Relaxed surfaces of Ni4O3 (Pm-3m)

Miller indices refer to the conventional cell with roughly a = 4.0 Å. A slab's termination, or an adsorbate's site, needn't be the most stable one. Unless it was free, the lattice is the bulk crystal's, which may come from another functional.

A (100) slab (16 Ni and 12 O atoms), relaxed in RPBE with the first 14 atoms held:
28
Lattice="5.8011 0 0 0 5.9505 0 0 0 20.2088" pbc="T T F"
O 2.901 2.777 5.714
O 0 5.752 5.714
Ni 1.447 1.268 5.766
Ni 4.354 1.268 5.766
Ni 1.453 4.244 5.766
Ni 4.348 4.244 5.766
O 1.45 1.34 7.816
O 4.351 1.34 7.816
Ni 0 2.828 7.816
Ni 2.901 2.828 7.816
O 1.45 4.315 7.816
O 4.351 4.315 7.816
Ni 0 5.803 7.816
Ni 2.901 5.803 7.816
Ni 1.439 1.421 9.886
Ni 4.362 1.421 9.886
O 2.901 2.907 9.875
Ni 1.461 4.396 9.886
Ni 4.34 4.396 9.886
O 0 5.882 9.875
Ni 2.901 0.025 11.654
Ni 0 3 11.654
O 1.443 1.489 11.875
O 4.358 1.489 11.875
O 1.458 4.464 11.875
O 4.343 4.464 11.875
Ni 2.901 2.972 11.989
Ni 0 5.947 11.989

A (100) slab with H added as an adsorbate (1 H, 16 Ni and 12 O atoms, net moment 0.2 μB), relaxed in RPBE with the first 14 atoms held:
29
Lattice="5.8011 0 0 0 5.9505 0 0 0 20.2088" pbc="T T F"
Ni 2.901 2.963 5.711
Ni 0 5.939 5.711
O 1.444 1.479 5.825
O 4.357 1.479 5.825
O 1.456 4.455 5.825
O 4.345 4.455 5.825
Ni 2.901 0.015 6.048
Ni 0 2.99 6.048
Ni 1.45 1.414 7.816
Ni 4.351 1.414 7.816
O 2.901 2.901 7.816
Ni 1.45 4.389 7.816
Ni 4.351 4.389 7.816
O 0 5.877 7.816
Ni 0 2.831 9.732
O 1.461 1.344 9.843
O 4.34 1.344 9.843
Ni 2.901 5.81 9.841
Ni 2.901 2.842 9.92
O 1.458 4.338 9.853
O 4.343 4.338 9.853
Ni 0 5.814 9.929
Ni 1.448 1.291 11.955
Ni 4.353 1.291 11.955
O 2.901 2.738 11.988
Ni 1.303 4.078 11.96
Ni 4.498 4.078 11.96
O 0 5.813 11.99
H 0 2.971 12.157

A (100) slab with H added as an adsorbate (1 H, 16 Ni and 12 O atoms), relaxed in RPBE with the first 14 atoms held:
29
Lattice="5.8011 0 0 0 5.9505 0 0 0 20.2088" pbc="T T F"
Ni 2.901 2.963 5.711
Ni 0 5.939 5.711
O 1.444 1.479 5.825
O 4.357 1.479 5.825
O 1.456 4.455 5.825
O 4.345 4.455 5.825
Ni 2.901 0.015 6.048
Ni 0 2.99 6.048
Ni 1.45 1.414 7.816
Ni 4.351 1.414 7.816
O 2.901 2.901 7.816
Ni 1.45 4.389 7.816
Ni 4.351 4.389 7.816
O 0 5.877 7.816
O 1.461 1.338 9.842
O 4.342 1.344 9.849
Ni 0.001 2.827 9.756
O 1.454 4.334 9.84
Ni 2.9 2.838 9.917
O 4.352 4.323 9.854
Ni 0.001 5.811 9.92
Ni 2.896 5.806 9.862
Ni 4.254 1.203 11.942
Ni 1.284 1.437 11.977
O 2.939 2.773 11.985
Ni 1.268 4.074 11.97
Ni 4.311 4.278 11.951
O 5.751 5.759 11.989
H 0.226 2.777 12.191

A (100) slab (16 Ni and 12 O atoms), relaxed in RPBE with the first 14 atoms held:
28
Lattice="5.8011 0 0 0 5.9505 0 0 0 20.2088" pbc="T T F"
Ni 2.901 2.963 5.711
Ni 0 5.939 5.711
O 1.444 1.479 5.825
O 4.357 1.479 5.825
O 1.456 4.455 5.825
O 4.345 4.455 5.825
Ni 2.901 0.015 6.048
Ni 0 2.99 6.048
Ni 1.45 1.414 7.816
Ni 4.351 1.414 7.816
O 2.901 2.901 7.816
Ni 1.45 4.389 7.816
Ni 4.351 4.389 7.816
O 0 5.877 7.816
O 1.454 1.338 9.862
O 4.338 1.337 9.861
Ni 2.897 2.829 9.91
Ni 5.797 2.819 9.858
O 1.439 4.313 9.861
O 4.356 4.312 9.861
Ni 2.897 5.795 9.859
Ni 5.798 5.804 9.909
Ni 1.442 1.27 11.929
Ni 4.354 1.264 11.928
Ni 1.455 4.239 11.928
Ni 4.342 4.248 11.929
O 2.903 2.773 11.994
O 0.002 5.748 11.993
